Relaxed crystal structures

CaBe3O4 (Pmn21), relaxed in r2SCAN:
{"group": "Pmn2_1", "cell": {"a": 8.561, "b": 7.892, "c": 4.516}, "sites": [["Ca", "2a", 0, 0.0901, 0], ["Ca", "2a", 0, 0.6096, 0.4771], ["Be", "4b", 0.1729, 0.4122, 0.02], ["Be", "4b", 0.1815, 0.9193, 0.477], ["Be", "4b", 0.2397, 0.7472, 0.9887], ["O", "2a", 0, 0.385, 0.1436], ["O", "2a", 0, 0.9132, 0.4213], ["O", "4b", 0.2024, 0.582, 0.8204], ["O", "4b", 0.2329, 0.9172, 0.8246], ["O", "4b", 0.2342, 0.251, 0.8251]]}

Ca5H2Si2O8 (P21/c), relaxed in r2SCAN:
{"group": "P2_1/c", "cell": {"a": 8.754, "b": 5.046, "c": 11.48, "beta": 109}, "sites": [["Ca", "2d", 0.5, 0.5, 0], ["Ca", "4e", 0.3075, 0.0002, 0.1687], ["Ca", "4e", 0.0777, 0.4926, 0.8812], ["Si", "4e", 0.7033, 0.0732, 0.1464], ["O", "4e", 0.7076, 0.2006, 0.0154], ["O", "4e", 0.8589, 0.2092, 0.2514], ["O", "4e", 0.5437, 0.2039, 0.1702], ["O", "4e", 0.7051, 0.7512, 0.1484], ["H", "4e", 0.1096, 0.2811, 0.0597]]}

Ca2Mg3H2Si2O8 (P21/c), relaxed in r2SCAN:
{"group": "P2_1/c", "cell": {"a": 8.079, "b": 4.835, "c": 10.958, "beta": 111.04}, "sites": [["Mg", "2d", 0.5, 0.5, 0], ["Ca", "4e", 0.2899, 0.0131, 0.1678], ["Mg", "4e", 0.0799, 0.4886, 0.8893], ["Si", "4e", 0.7106, 0.0836, 0.1369], ["O", "4e", 0.7087, 0.2454, 0.0042], ["O", "4e", 0.8863, 0.2137, 0.2501], ["O", "4e", 0.5388, 0.2232, 0.1598], ["O", "4e", 0.7085, 0.7488, 0.1303], ["H", "4e", 0.0803, 0.2921, 0.0462]]}

Na2Ca3H2(PO4)2 (P21/c), relaxed in r2SCAN:
{"group": "P2_1/c", "cell": {"a": 8.84, "b": 4.945, "c": 11.714, "beta": 108.91}, "sites": [["Ca", "2d", 0.5, 0.5, 0], ["Na", "4e", 0.3123, 0.0051, 0.1671], ["Ca", "4e", 0.0734, 0.4844, 0.8847], ["P", "4e", 0.7067, 0.0788, 0.1413], ["O", "4e", 0.7099, 0.2062, 0.0205], ["O", "4e", 0.8605, 0.1853, 0.2378], ["O", "4e", 0.5588, 0.1925, 0.1663], ["O", "4e", 0.7058, 0.768, 0.1352], ["H", "4e", 0.1112, 0.2882, 0.0619]]}

Ca3V2H4Si2O8 (I41/acd), relaxed in r2SCAN:
{"group": "I4_1/acd", "origin": 2, "cell": {"a": 12.036, "c": 12.053}, "sites": [["Ca", "16e", 0.3689, 0, 0.25], ["Ca", "8b", 0, 0.25, 0.125], ["V", "16c", 0, 0, 0], ["Si", "16e", 0.1196, 0, 0.25], ["O", "32g", 0.2972, 0.7147, 0.0954], ["O", "32g", 0.1542, 0.547, 0.0491], ["H", "32g", 0.4415, 0.3628, 0.0137]]}

Ca3V2H4Si2O8 (I-42d), relaxed in r2SCAN:
{"group": "I-42d", "cell": {"a": 11.973, "c": 12.117}, "sites": [["Ca", "8c", 0, 0, 0.2523], ["Ca", "8d", 0.1181, 0.25, 0.125], ["Ca", "8d", 0.6271, 0.25, 0.125], ["V", "16e", 0.004, 0.252, 0.875], ["Si", "4a", 0, 0, 0], ["Si", "4b", 0, 0, 0.5], ["Si", "8d", 0.3705, 0.25, 0.125], ["O", "16e", 0.0488, 0.405, 0.8338], ["O", "16e", 0.0439, 0.1979, 0.7181], ["O", "16e", 0.8425, 0.2841, 0.8229], ["O", "16e", 0.9528, 0.0967, 0.9158], ["H", "16e", 0.9814, 0.3064, 0.009], ["H", "16e", 0.138, 0.23, 0.929]]}

Ca3V2H4Si2O8 (P-1), relaxed in r2SCAN:
{"group": "P-1", "cell": {"a": 6.391, "b": 7.931, "c": 6.282, "alpha": 52.42, "beta": 63.49, "gamma": 81.68}, "sites": [["Ca", "1d", 0.5, 0, 0], ["Ca", "2i", 0.6203, 0.2765, 0.1353], ["V", "2i", 0.132, 0.3072, 0.0277], ["Si", "2i", 0.8767, 0.8157, 0.3748], ["O", "2i", 0.0951, 0.9889, 0.2534], ["O", "2i", 0.6464, 0.9243, 0.3307], ["O", "2i", 0.9762, 0.6945, 0.2205], ["O", "2i", 0.2358, 0.3483, 0.2523], ["H", "2i", 0.8469, 0.3855, 0.2106], ["H", "2i", 0.5545, 0.6682, 0.1686]]}
